Relaxed structures from a DFT study of an O vacancy in a stack of monoclinic ZrO2(010) between TiN(001) electrodes with 5.5 more O per nm²

They can include metastable forms and reference structures, such as a clean host or a free molecule. Learned potentials proposed many of the starting structures, and made any amorphous part.

A periodic cell (N60O123Ti60Zr56), relaxed in r2SCAN:
299
Lattice="10.6607 0 0 3.6445 10.1684 0 0.5174 -0.2549 30.6042" pbc="T T T"
Ti 5.001 3.592 0.006
Ti 3.381 6.162 0.004
Ti 5.849 7.725 0.017
Ti 8.298 9.302 0.032
N 11.269 2.251 0.117
N 11.963 6.412 0.145
Ti 9.872 6.665 0.083
N 6.121 9.861 0.123
N 8.941 0.436 0.208
N 4.841 1.33 0.153
N 7.22 3.045 0.163
N 3.062 3.899 0.203
N 5.418 5.638 0.192
N 7.847 7.249 0.234
N 3.689 8.156 0.197
N 10.233 8.956 0.232
N 9.575 4.704 0.255
N 0.37 0.093 2.23
Ti 8.985 0.509 2.215
N 6.891 0.931 2.204
Ti 4.805 1.36 2.193
N 2.743 1.773 2.201
Ti 11.334 2.158 2.155
N 9.27 2.599 2.201
Ti 7.214 3.03 2.225
N 5.126 3.479 2.173
Ti 3.047 3.837 2.236
N 11.664 4.298 2.171
N 7.506 5.15 2.224
N 3.375 6.037 2.185
N 9.909 6.829 2.218
N 5.769 7.731 2.195
Ti 3.698 8.205 2.225
N 12.288 8.548 2.197
N 8.157 9.399 2.169
Ti 6.065 9.896 2.193
Ti 9.584 4.677 2.265
Ti 5.433 5.595 2.263
Ti 11.979 6.425 2.256
Ti 7.842 7.258 2.277
Ti 10.234 8.991 2.271
N 4.816 1.348 4.32
Ti 2.746 1.764 4.336
N 11.347 2.191 4.325
N 7.209 3.041 4.329
Ti 5.126 3.461 4.328
N 3.064 3.888 4.335
Ti 11.673 4.285 4.304
N 5.446 5.597 4.341
Ti 3.378 6.015 4.305
N 11.974 6.421 4.338
Ti 9.904 6.836 4.348
Ti 5.759 7.729 4.323
N 3.693 8.141 4.348
N 10.216 8.97 4.347
Ti 8.148 9.411 4.286
N 6.077 9.832 4.325
Ti 0.359 0.1 4.388
N 8.958 0.507 4.354
Ti 6.896 0.93 4.359
Ti 9.285 2.605 4.352
N 9.593 4.717 4.354
Ti 7.512 5.147 4.351
N 7.831 7.279 4.358
Ti 12.289 8.562 4.358
Ti 4.803 1.312 6.436
Ti 7.235 3.035 6.429
Ti 3.053 3.891 6.445
Ti 9.602 4.683 6.443
Ti 5.43 5.628 6.426
Ti 12.001 6.396 6.422
Ti 7.808 7.313 6.434
Ti 10.182 8.989 6.432
N 0.347 0.085 6.52
Ti 8.955 0.545 6.464
N 6.889 0.928 6.489
N 2.76 1.764 6.455
Ti 11.358 2.212 6.487
N 9.288 2.608 6.514
N 5.145 3.469 6.453
N 11.67 4.305 6.508
N 7.519 5.164 6.471
N 3.379 6.015 6.492
N 9.897 6.837 6.493
N 5.752 7.72 6.493
Ti 3.704 8.108 6.452
N 12.281 8.56 6.5
N 8.14 9.397 6.463
Ti 6.084 9.826 6.468
N 4.86 1.407 8.413
N 3.128 3.845 8.444
N 5.468 5.577 8.432
N 11.961 6.476 8.418
N 5.994 9.825 8.439
N 11.409 2.169 8.472
N 7.221 3.042 8.514
N 9.564 4.703 8.471
N 7.85 7.293 8.514
N 10.186 8.957 8.464
N 8.929 0.548 8.623
Ti 6.896 0.973 8.643
Ti 5.148 3.483 8.559
Ti 9.915 6.757 8.617
N 3.673 8.113 8.588
Ti 12.25 8.494 8.646
Ti 0.327 0.15 8.689
Ti 7.457 5.171 8.711
Ti 5.732 7.772 8.791
Ti 11.752 4.276 8.93
Ti 3.352 6.012 8.907
Ti 2.895 1.64 9.007
Ti 9.326 2.709 8.993
Ti 8.272 9.242 9.011
O 3.709 0.396 10.287
O 2.079 5.172 10.334
O 5.087 3.393 10.537
O 10.667 3.556 10.459
O 10.134 6.252 10.52
O 10.749 0.552 10.625
O 6.792 0.825 10.595
O 7.451 5.077 10.554
O 4.324 6.095 10.61
O 6.095 8.125 10.561
O 11.993 8.576 10.566
O 2.489 2.509 10.71
O 8.945 8.617 10.762
O 8.549 2.527 10.954
Zr 8.784 0.279 11.407
Zr 3.508 4.396 11.524
Zr 9.128 4.645 11.521
Zr 6.409 2.503 11.81
Zr 11.524 2.148 11.903
Zr 10.566 7.613 11.938
Zr 7.833 9.759 11.969
Zr 5.248 7.179 12.123
O 4.883 1.27 12.821
O 9.092 6.246 12.872
O 10.047 1.057 12.957
O 3.651 6.042 12.967
O 12.051 8.859 13.037
O 2.152 0.954 13.133
O 7.46 1.095 13.134
O 2.25 3.592 13.102
O 10.336 3.619 13.083
O 4.97 3.678 13.139
O 7.649 3.701 13.104
O 4.169 8.568 13.136
O 6.748 8.568 13.203
O 11.62 6.318 13.339
O 9.386 8.795 13.268
O 6.401 6.139 13.429
Zr 3.585 2.273 14.113
Zr 8.927 2.295 14.079
Zr 13.311 7.397 14.055
Zr 8.042 7.257 14.239
Zr 11.571 4.634 14.546
Zr 6.198 4.51 14.616
Zr 5.35 9.612 14.552
Zr 10.749 9.731 14.569
O 3.446 0.555 15.301
O 8.732 0.66 15.382
O 2.433 5.763 15.445
O 10.143 3.19 15.617
O 7.848 5.655 15.557
O 7.458 3.104 15.695
O 2.126 3.217 15.692
O 4.772 3.165 15.686
O 9.265 8.223 15.749
O 3.904 8.304 15.67
O 11.937 8.347 15.666
O 6.568 8.275 15.756
O 0.796 0.631 15.99
O 6.069 0.569 16.024
O 5.176 5.682 16.001
O 10.439 5.673 16.149
Zr 8.872 4.352 16.7
Zr 3.525 4.608 16.743
Zr 7.997 9.638 16.748
Zr 13.395 9.717 16.743
Zr 10.791 7.442 17.095
Zr 6.149 2.251 17.223
Zr 11.55 2.321 17.198
Zr 5.306 7.384 17.2
O 9.82 1.262 17.923
O 4.472 1.159 17.961
O 3.642 6.29 17.982
O 7.622 3.638 18.241
O 12.108 8.797 18.228
O 2.289 3.696 18.26
O 4.963 3.672 18.326
O 10.265 3.74 18.294
O 9.392 8.414 18.345
O 4.097 8.787 18.325
O 6.734 8.805 18.292
O 6.469 6.264 18.517
O 1.793 1.239 18.658
O 7.119 1.166 18.657
O 11.525 6.324 18.663
Zr 3.521 2.309 19.399
Zr 8.852 2.279 19.401
Zr 13.318 7.405 19.398
Zr 7.87 7.495 19.557
Zr 6.244 4.586 19.79
Zr 11.554 4.605 19.824
Zr 10.691 9.648 19.849
Zr 5.331 9.713 19.826
O 8.075 5.649 20.37
O 3.442 0.579 20.54
O 8.761 0.566 20.527
O 2.622 5.671 20.51
O 10.116 3.204 20.84
O 2.133 3.206 20.929
O 4.796 3.209 20.864
O 7.456 3.243 20.936
O 3.921 8.298 20.868
O 6.579 8.282 20.935
O 9.244 8.331 20.923
O 11.911 8.274 20.92
O 5.339 5.695 21.236
O 0.75 0.618 21.258
O 6.139 0.604 21.279
O 10.644 5.662 21.316
Zr 3.574 4.583 22
Zr 8.918 4.591 22.023
Zr 13.369 9.684 22.024
Zr 8.038 9.724 22.061
Zr 11.51 2.343 22.445
Zr 6.201 2.345 22.453
Zr 5.315 7.377 22.488
Zr 10.654 7.396 22.456
O 3.603 6.31 23.125
O 8.889 6.341 23.095
O 4.498 1.248 23.152
O 9.793 1.234 23.179
O 2.304 3.725 23.478
O 4.978 3.722 23.539
O 7.653 3.711 23.52
O 10.299 3.734 23.514
O 4.074 8.777 23.527
O 6.745 8.772 23.463
O 12.077 8.792 23.457
O 9.413 8.786 23.556
O 1.823 1.229 23.795
O 7.143 1.268 23.881
O 6.243 6.3 23.929
O 11.605 6.318 23.89
Zr 3.509 2.32 24.62
Zr 7.953 7.381 24.64
Zr 13.288 7.374 24.625
Zr 8.879 2.337 24.671
Zr 5.299 9.737 25.042
Zr 10.66 9.722 25.01
Zr 6.268 4.563 25.128
Zr 11.599 4.632 25.109
O 3.337 0.605 25.73
O 7.934 5.707 25.803
O 8.64 0.695 25.87
O 2.624 5.688 25.863
O 10.215 3.282 26.046
O 4.835 3.131 26.075
O 2.193 3.174 26.138
O 3.836 8.308 26.056
O 9.185 8.281 26.105
O 11.878 8.382 26.083
O 6.484 8.33 26.161
O 11.245 0.688 26.312
O 7.52 3.23 26.296
O 5.871 0.535 26.358
O 10.579 5.841 26.416
O 5.208 5.609 26.473
Zr 3.635 4.408 27.335
Zr 9.094 4.679 27.305
Zr 7.873 9.638 27.264
Zr 13.308 9.684 27.278
Zr 6.208 2.11 27.59
Zr 5.113 7.344 27.552
Zr 10.585 7.661 27.632
Zr 11.576 2.257 27.67
O 4.43 1.147 28.377
O 4.203 8.938 28.464
O 10.032 3.32 28.582
O 2.072 3.789 28.634
O 12.264 8.393 28.639
O 2.095 0.8 28.665
O 7.453 0.961 28.687
O 10.212 0.989 28.703
O 5.262 3.53 28.692
O 3.904 6.002 28.67
O 9.156 8.808 28.675
O 7.761 4.841 28.764
O 10.133 6.165 28.818
O 6.596 7.678 28.775
Ti 0.761 -0.108 29.994
Ti 3.344 1.248 30.075
Ti 9.805 2.405 30.282
Ti 7.404 0.772 30.496
Ti 7.959 4.896 30.536
Ti 12.302 4.027 30.572
Ti 12.686 8.306 30.591

A periodic cell (N60O123Ti60Zr56, net moment 1 μB), relaxed in r2SCAN:
299
Lattice="10.6607 0 0 3.6445 10.1684 0 0.5174 -0.2549 30.6042" pbc="T T T"
Ti 5.843 7.711 0.015
Ti 8.296 9.286 0.008
N 11.261 2.253 0.118
N 11.962 6.407 0.144
Ti 9.874 6.66 0.072
N 6.122 9.853 0.116
N 8.94 0.428 0.204
N 4.84 1.321 0.153
N 7.218 3.041 0.164
N 3.059 3.897 0.201
N 5.415 5.63 0.195
N 7.847 7.243 0.235
N 3.685 8.147 0.198
N 10.231 8.95 0.23
N 9.573 4.699 0.254
Ti 11.33 2.155 2.149
N 0.368 0.088 2.229
Ti 8.982 0.503 2.209
N 6.888 0.926 2.203
Ti 4.802 1.354 2.188
N 2.741 1.768 2.202
N 9.267 2.594 2.202
Ti 7.212 3.024 2.224
N 5.123 3.473 2.175
Ti 3.044 3.836 2.233
N 11.661 4.294 2.173
N 7.504 5.146 2.227
N 3.373 6.03 2.187
N 9.907 6.825 2.219
N 5.766 7.725 2.198
Ti 3.693 8.198 2.222
N 12.285 8.543 2.199
N 8.154 9.393 2.168
Ti 6.062 9.89 2.186
Ti 9.585 4.673 2.262
Ti 5.428 5.588 2.264
Ti 11.978 6.42 2.255
Ti 7.84 7.255 2.277
Ti 10.233 8.986 2.269
N 4.813 1.343 4.321
Ti 2.743 1.758 4.335
N 11.344 2.186 4.324
Ti 9.282 2.599 4.348
N 7.206 3.037 4.33
Ti 5.123 3.456 4.331
N 3.061 3.883 4.334
Ti 11.67 4.28 4.308
N 5.444 5.593 4.342
Ti 3.375 6.013 4.309
N 11.972 6.417 4.338
Ti 9.902 6.832 4.348
Ti 5.756 7.726 4.323
N 3.69 8.137 4.349
N 10.213 8.966 4.348
Ti 8.144 9.406 4.289
N 6.074 9.828 4.325
Ti 0.356 0.095 4.382
N 8.955 0.502 4.353
Ti 6.891 0.924 4.354
N 9.591 4.713 4.354
Ti 7.51 5.143 4.351
N 7.829 7.274 4.359
Ti 12.285 8.558 4.36
Ti 4.801 1.308 6.444
Ti 7.233 3.029 6.429
Ti 3.051 3.886 6.447
Ti 9.601 4.678 6.445
Ti 5.429 5.624 6.429
Ti 11.996 6.394 6.426
Ti 7.809 7.309 6.438
Ti 10.179 8.985 6.437
N 0.341 0.082 6.518
Ti 8.949 0.542 6.466
N 6.885 0.924 6.49
N 2.756 1.762 6.452
Ti 11.351 2.207 6.49
N 9.284 2.604 6.498
N 5.144 3.466 6.454
N 11.668 4.3 6.503
N 7.519 5.159 6.469
N 3.376 6.012 6.491
N 9.895 6.832 6.493
N 5.749 7.717 6.493
Ti 3.697 8.109 6.455
N 12.277 8.557 6.501
N 8.135 9.394 6.456
Ti 6.081 9.823 6.479
N 4.858 1.412 8.416
N 3.126 3.848 8.443
N 5.469 5.573 8.431
N 11.96 6.471 8.422
N 5.975 9.829 8.441
N 11.399 2.168 8.476
N 7.222 3.035 8.517
N 9.567 4.693 8.472
N 7.852 7.283 8.517
N 10.181 8.95 8.473
N 8.923 0.553 8.613
Ti 5.15 3.48 8.572
Ti 9.923 6.742 8.636
N 3.667 8.113 8.587
Ti 0.318 0.152 8.717
Ti 6.892 0.974 8.671
Ti 7.46 5.168 8.723
Ti 12.246 8.497 8.668
Ti 5.717 7.76 8.797
Ti 3.344 6.004 8.915
Ti 2.892 1.636 9.021
Ti 9.319 2.702 9.035
Ti 11.752 4.262 8.95
Ti 8.275 9.213 9.047
O 3.706 0.392 10.288
O 2.081 5.168 10.338
O 5.089 3.393 10.537
O 10.662 3.561 10.472
O 10.135 6.258 10.521
O 6.086 8.122 10.544
O 10.734 0.552 10.633
O 6.788 0.828 10.603
O 7.459 5.07 10.554
O 4.322 6.102 10.598
O 11.997 8.588 10.571
O 2.475 2.509 10.691
O 8.927 8.62 10.767
O 8.549 2.529 10.955
Zr 8.779 0.285 11.463
Zr 3.521 4.405 11.538
Zr 9.132 4.652 11.549
Zr 6.412 2.515 11.844
Zr 11.531 2.157 11.939
Zr 10.575 7.612 11.963
Zr 7.836 9.791 11.991
Zr 5.238 7.197 12.129
O 4.893 1.295 12.829
O 3.651 6.058 12.949
O 9.091 6.269 12.864
O 10.05 1.083 12.984
O 12.049 8.876 13.043
O 2.167 0.955 13.116
O 2.258 3.584 13.084
O 10.339 3.629 13.098
O 4.982 3.698 13.134
O 7.662 3.713 13.111
O 4.158 8.581 13.141
O 7.468 1.115 13.15
O 6.738 8.586 13.185
O 11.625 6.33 13.323
O 9.389 8.816 13.26
O 6.396 6.157 13.414
Zr 3.587 2.295 14.133
Zr 8.926 2.325 14.143
Zr 13.305 7.404 14.07
Zr 8.033 7.291 14.236
Zr 6.212 4.534 14.629
Zr 11.568 4.642 14.569
Zr 5.341 9.626 14.561
Zr 10.744 9.723 14.609
O 3.439 0.572 15.292
O 8.722 0.663 15.403
O 2.484 5.742 15.402
O 7.861 5.686 15.505
O 2.132 3.212 15.686
O 4.779 3.186 15.679
O 7.463 3.158 15.724
O 10.144 3.233 15.652
O 3.897 8.307 15.672
O 6.557 8.295 15.744
O 9.252 8.264 15.74
O 11.913 8.331 15.681
O 0.78 0.638 15.977
O 6.066 0.614 16.011
O 5.203 5.688 16.019
O 10.513 5.693 16.078
Zr 3.532 4.612 16.747
Zr 8.894 4.494 16.763
Zr 8.005 9.669 16.753
Zr 13.383 9.701 16.756
Zr 6.172 2.288 17.227
Zr 11.54 2.321 17.199
Zr 5.313 7.39 17.206
Zr 10.72 7.424 17.158
O 4.473 1.195 17.944
O 9.828 1.247 17.932
O 3.618 6.306 17.954
O 12.111 8.795 18.242
O 2.292 3.7 18.256
O 4.966 3.69 18.328
O 7.634 3.675 18.273
O 10.289 3.722 18.315
O 4.109 8.791 18.326
O 6.762 8.791 18.274
O 9.419 8.607 18.357
O 1.807 1.229 18.65
O 6.388 6.281 18.582
O 7.13 1.196 18.66
O 11.538 6.329 18.683
Zr 3.523 2.313 19.387
Zr 8.862 2.292 19.393
Zr 13.326 7.406 19.392
Zr 7.951 7.449 19.461
Zr 6.248 4.588 19.808
Zr 11.556 4.602 19.827
Zr 5.364 9.694 19.824
Zr 10.705 9.66 19.838
O 8.037 5.653 20.437
O 3.457 0.581 20.531
O 8.78 0.578 20.529
O 2.631 5.669 20.51
O 2.134 3.205 20.93
O 4.799 3.203 20.866
O 10.121 3.203 20.856
O 3.941 8.289 20.867
O 6.61 8.265 20.916
O 9.266 8.299 20.903
O 11.93 8.28 20.927
O 7.462 3.224 20.954
O 0.772 0.607 21.259
O 6.139 0.591 21.281
O 5.327 5.678 21.264
O 10.644 5.659 21.318
Zr 3.578 4.586 21.993
Zr 8.913 4.588 22.018
Zr 8.046 9.693 22.022
Zr 13.383 9.682 22.006
Zr 6.198 2.33 22.445
Zr 11.515 2.338 22.435
Zr 10.664 7.395 22.443
Zr 5.336 7.38 22.462
O 4.495 1.227 23.142
O 3.615 6.307 23.131
O 8.915 6.329 23.119
O 9.803 1.227 23.179
O 2.308 3.722 23.48
O 4.982 3.707 23.543
O 7.657 3.707 23.532
O 10.308 3.723 23.524
O 4.089 8.773 23.521
O 6.759 8.766 23.462
O 9.427 8.782 23.544
O 12.092 8.79 23.461
O 1.827 1.228 23.799
O 7.155 1.262 23.878
O 6.257 6.296 23.927
O 11.621 6.313 23.886
Zr 3.519 2.311 24.595
Zr 7.966 7.372 24.622
Zr 13.304 7.37 24.603
Zr 8.889 2.33 24.655
Zr 5.31 9.729 25.027
Zr 10.675 9.714 24.991
Zr 6.276 4.561 25.114
Zr 11.604 4.624 25.094
O 3.342 0.607 25.726
O 7.931 5.712 25.817
O 8.646 0.694 25.873
O 2.626 5.683 25.866
O 3.845 8.303 26.049
O 4.836 3.129 26.076
O 2.195 3.17 26.135
O 10.218 3.278 26.05
O 9.2 8.284 26.093
O 11.889 8.38 26.086
O 6.494 8.334 26.172
O 5.882 0.538 26.346
O 11.251 0.678 26.308
O 7.526 3.233 26.3
O 10.578 5.838 26.412
O 5.206 5.604 26.469
Zr 7.894 9.65 27.23
Zr 3.625 4.412 27.305
Zr 9.09 4.674 27.29
Zr 13.317 9.675 27.257
Zr 5.122 7.338 27.537
Zr 6.216 2.114 27.574
Zr 10.59 7.652 27.613
Zr 11.571 2.254 27.651
O 4.434 1.142 28.374
O 4.21 8.93 28.462
O 10.034 3.315 28.581
O 2.068 3.789 28.632
O 12.265 8.389 28.64
O 2.093 0.806 28.664
O 7.447 0.961 28.689
O 10.213 0.982 28.697
O 5.273 3.522 28.7
O 3.901 5.997 28.667
O 9.152 8.796 28.67
O 7.77 4.833 28.768
O 10.141 6.163 28.818
O 6.586 7.629 28.79
Ti 0.763 -0.111 29.977
Ti 3.353 1.24 30.062
Ti 9.804 2.399 30.269
Ti 7.397 0.768 30.492
Ti 12.301 4.018 30.546
Ti 7.962 4.889 30.534
Ti 5.52 3.34 30.594
Ti 3.892 5.902 30.589
Ti 12.684 8.306 30.569

A periodic cell (N60O123Ti60Zr56), relaxed in r2SCAN:
299
Lattice="10.6607 0 0 3.6445 10.1684 0 0.5174 -0.2549 30.6042" pbc="T T T"
Ti 5.001 3.594 0.01
Ti 3.378 6.161 0.003
Ti 5.847 7.72 0.021
Ti 8.294 9.3 0.033
N 11.27 2.252 0.119
N 11.961 6.412 0.146
Ti 9.87 6.668 0.087
N 6.119 9.859 0.123
N 8.941 0.435 0.209
N 4.839 1.328 0.154
N 7.218 3.044 0.163
N 3.06 3.899 0.204
N 5.416 5.636 0.195
N 7.845 7.248 0.237
N 3.687 8.153 0.201
N 10.232 8.954 0.232
N 9.573 4.705 0.257
N 0.368 0.092 2.23
Ti 8.983 0.508 2.214
N 6.888 0.93 2.202
Ti 4.802 1.359 2.193
N 2.741 1.771 2.2
Ti 11.332 2.157 2.154
N 9.268 2.598 2.199
Ti 7.212 3.028 2.224
N 5.123 3.478 2.173
Ti 3.044 3.837 2.236
N 11.661 4.297 2.171
N 7.503 5.149 2.224
N 3.373 6.035 2.186
N 9.906 6.828 2.219
N 5.767 7.73 2.198
Ti 3.696 8.204 2.225
N 12.286 8.547 2.197
N 8.154 9.398 2.17
Ti 6.063 9.895 2.194
Ti 9.582 4.676 2.264
Ti 5.429 5.594 2.264
Ti 11.977 6.424 2.256
Ti 7.839 7.257 2.279
Ti 10.232 8.991 2.271
N 4.812 1.347 4.318
Ti 2.742 1.764 4.335
N 11.344 2.19 4.324
Ti 9.282 2.603 4.349
N 7.206 3.04 4.327
Ti 5.122 3.46 4.326
N 3.06 3.886 4.334
Ti 11.669 4.284 4.303
Ti 7.508 5.146 4.35
N 5.442 5.596 4.341
Ti 3.374 6.013 4.305
N 11.971 6.419 4.338
Ti 9.9 6.834 4.346
Ti 5.756 7.727 4.322
N 3.69 8.139 4.348
N 10.213 8.968 4.344
Ti 8.145 9.41 4.287
N 6.074 9.831 4.324
Ti 0.355 0.099 4.388
N 8.955 0.506 4.351
Ti 6.893 0.929 4.355
N 9.589 4.716 4.353
N 7.828 7.277 4.356
Ti 12.286 8.559 4.357
Ti 4.8 1.314 6.432
Ti 7.23 3.034 6.426
Ti 3.049 3.89 6.445
Ti 9.597 4.68 6.441
Ti 5.423 5.626 6.426
Ti 11.996 6.392 6.421
Ti 7.801 7.307 6.431
Ti 10.181 8.987 6.425
N 0.342 0.083 6.518
Ti 8.949 0.546 6.46
N 6.885 0.928 6.484
N 2.756 1.763 6.455
Ti 11.353 2.212 6.485
N 9.283 2.607 6.51
N 5.141 3.468 6.452
N 11.665 4.303 6.506
N 7.513 5.162 6.469
N 3.374 6.013 6.492
N 9.892 6.835 6.49
N 5.747 7.717 6.493
Ti 3.701 8.103 6.451
N 12.278 8.556 6.495
N 8.137 9.395 6.47
Ti 6.079 9.825 6.465
N 4.858 1.408 8.405
N 3.122 3.842 8.444
N 5.458 5.577 8.434
N 11.956 6.471 8.417
N 10.188 8.958 8.449
N 5.987 9.82 8.435
N 11.403 2.167 8.469
N 7.216 3.041 8.512
N 9.555 4.701 8.464
N 7.841 7.288 8.502
N 8.923 0.548 8.615
Ti 6.894 0.972 8.639
Ti 5.143 3.478 8.561
Ti 9.904 6.758 8.614
N 3.671 8.11 8.586
Ti 12.242 8.49 8.636
Ti 0.32 0.143 8.672
Ti 7.449 5.172 8.705
Ti 5.733 7.772 8.795
Ti 11.746 4.278 8.929
Ti 3.35 6.011 8.909
Ti 2.887 1.643 8.999
Ti 9.319 2.709 8.992
Ti 8.264 9.254 8.969
O 3.71 0.394 10.264
O 2.08 5.166 10.337
O 5.079 3.39 10.537
O 10.651 3.554 10.451
O 10.12 6.232 10.51
O 10.731 0.546 10.621
O 6.783 0.815 10.589
O 7.437 5.093 10.552
O 4.32 6.101 10.625
O 6.113 8.129 10.572
O 11.989 8.567 10.553
O 2.478 2.496 10.706
O 8.945 8.594 10.71
O 8.532 2.527 10.957
Zr 8.754 0.271 11.411
Zr 3.512 4.392 11.526
Zr 9.104 4.643 11.518
Zr 6.394 2.486 11.825
Zr 11.498 2.111 11.87
Zr 10.571 7.597 11.915
Zr 7.836 9.71 11.924
Zr 5.27 7.169 12.127
O 4.846 1.249 12.781
O 9.107 6.229 12.89
O 10.016 1.041 12.955
O 3.67 6.031 13.002
O 12.045 8.863 13.012
O 2.111 0.966 13.145
O 7.42 1.085 13.146
O 2.254 3.586 13.095
O 10.32 3.589 13.061
O 4.981 3.661 13.139
O 7.638 3.699 13.111
O 4.183 8.577 13.107
O 6.76 8.574 13.22
O 9.405 8.792 13.193
O 11.651 6.299 13.294
O 6.407 6.144 13.448
Zr 13.315 7.457 13.983
Zr 3.594 2.229 14.099
Zr 8.89 2.265 14.084
Zr 8.074 7.283 14.264
Zr 11.551 4.572 14.443
Zr 6.203 4.524 14.615
Zr 5.368 9.63 14.562
Zr 10.682 9.677 14.622
O 3.436 0.558 15.3
O 8.689 0.657 15.401
O 12.991 5.819 15.501
O 10.135 3.168 15.605
O 7.847 5.678 15.592
O 9.219 8.343 15.643
O 11.975 8.347 15.597
O 7.46 3.13 15.701
O 4.78 3.171 15.669
O 2.139 3.256 15.682
O 3.895 8.335 15.654
O 6.545 8.269 15.779
O 0.794 0.642 16.007
O 6.059 0.639 16.006
O 5.133 5.686 16.041
O 10.474 5.619 16.088
Zr 8.876 4.362 16.701
Zr 3.557 4.53 16.749
Zr 13.373 9.759 16.749
Zr 8.053 9.611 16.788
Zr 11.795 6.837 16.938
Zr 6.149 2.268 17.227
Zr 11.541 2.331 17.198
Zr 5.265 7.439 17.175
O 3.229 6.424 17.771
O 4.443 1.241 17.931
O 9.81 1.281 17.915
O 7.609 3.663 18.241
O 12.155 8.706 18.195
O 2.271 3.723 18.252
O 10.266 3.744 18.3
O 4.929 3.753 18.309
O 6.68 8.825 18.275
O 9.256 8.679 18.418
O 4.099 8.768 18.378
O 6.312 6.322 18.584
O 7.114 1.176 18.655
O 1.767 1.273 18.689
O 11.424 6.325 18.83
Zr 3.522 2.319 19.407
Zr 8.838 2.277 19.419
Zr 7.887 7.544 19.516
Zr 13.329 7.457 19.54
Zr 6.257 4.618 19.799
Zr 10.655 9.584 19.755
Zr 5.347 9.729 19.835
Zr 11.547 4.577 19.867
O 8.105 5.655 20.32
O 8.8 0.543 20.484
O 3.469 0.587 20.522
O 2.691 5.647 20.475
O 4.82 3.218 20.848
O 7.472 3.245 20.939
O 10.121 3.197 20.854
O 3.952 8.32 20.925
O 6.604 8.301 20.936
O 9.262 8.28 20.943
O 11.922 8.271 20.926
O 2.151 3.208 20.956
O 0.777 0.629 21.291
O 6.163 0.571 21.259
O 5.378 5.694 21.286
O 10.69 5.628 21.393
Zr 3.606 4.583 22.023
Zr 8.918 4.607 22.024
Zr 8.064 9.714 22.046
Zr 13.366 9.731 22.042
Zr 6.214 2.321 22.434
Zr 11.521 2.357 22.466
Zr 5.335 7.397 22.504
Zr 10.655 7.403 22.468
O 4.497 1.25 23.128
O 3.604 6.324 23.121
O 8.88 6.351 23.094
O 9.79 1.257 23.184
O 2.317 3.739 23.493
O 4.992 3.714 23.534
O 7.657 3.718 23.518
O 10.3 3.744 23.533
O 4.08 8.79 23.548
O 6.756 8.781 23.469
O 12.082 8.804 23.459
O 9.419 8.794 23.567
O 1.822 1.245 23.82
O 7.149 1.273 23.883
O 11.604 6.337 23.92
O 6.24 6.316 23.959
Zr 3.524 2.32 24.62
Zr 13.298 7.384 24.63
Zr 8.88 2.361 24.686
Zr 7.959 7.39 24.653
Zr 10.672 9.73 25.016
Zr 6.278 4.566 25.128
Zr 11.612 4.641 25.119
Zr 5.308 9.741 25.052
O 3.357 0.607 25.725
O 7.951 5.707 25.805
O 8.655 0.703 25.869
O 2.641 5.693 25.864
O 4.847 3.135 26.074
O 2.207 3.176 26.145
O 10.226 3.292 26.06
O 3.845 8.311 26.067
O 9.199 8.289 26.111
O 11.89 8.392 26.091
O 6.496 8.337 26.174
O 11.257 0.691 26.323
O 7.529 3.233 26.296
O 5.886 0.544 26.364
O 10.597 5.85 26.432
O 5.224 5.606 26.486
Zr 3.644 4.409 27.338
Zr 9.108 4.691 27.318
Zr 7.888 9.652 27.265
Zr 13.318 9.69 27.282
Zr 6.219 2.121 27.597
Zr 5.118 7.343 27.557
Zr 10.594 7.667 27.638
Zr 11.581 2.264 27.675
O 4.438 1.159 28.377
O 4.213 8.943 28.471
O 10.035 3.322 28.59
O 2.072 3.798 28.637
O 12.273 8.395 28.644
O 2.104 0.806 28.667
O 7.459 0.96 28.689
O 10.219 0.993 28.709
O 5.265 3.537 28.695
O 3.902 6.006 28.673
O 9.157 8.811 28.679
O 7.761 4.835 28.767
O 10.125 6.169 28.821
O 6.595 7.657 28.786
Ti 0.767 -0.107 29.997
Ti 3.346 1.251 30.08
Ti 9.805 2.403 30.286
Ti 7.402 0.77 30.498
Ti 7.959 4.894 30.538
Ti 12.3 4.029 30.571
Ti 12.686 8.307 30.592
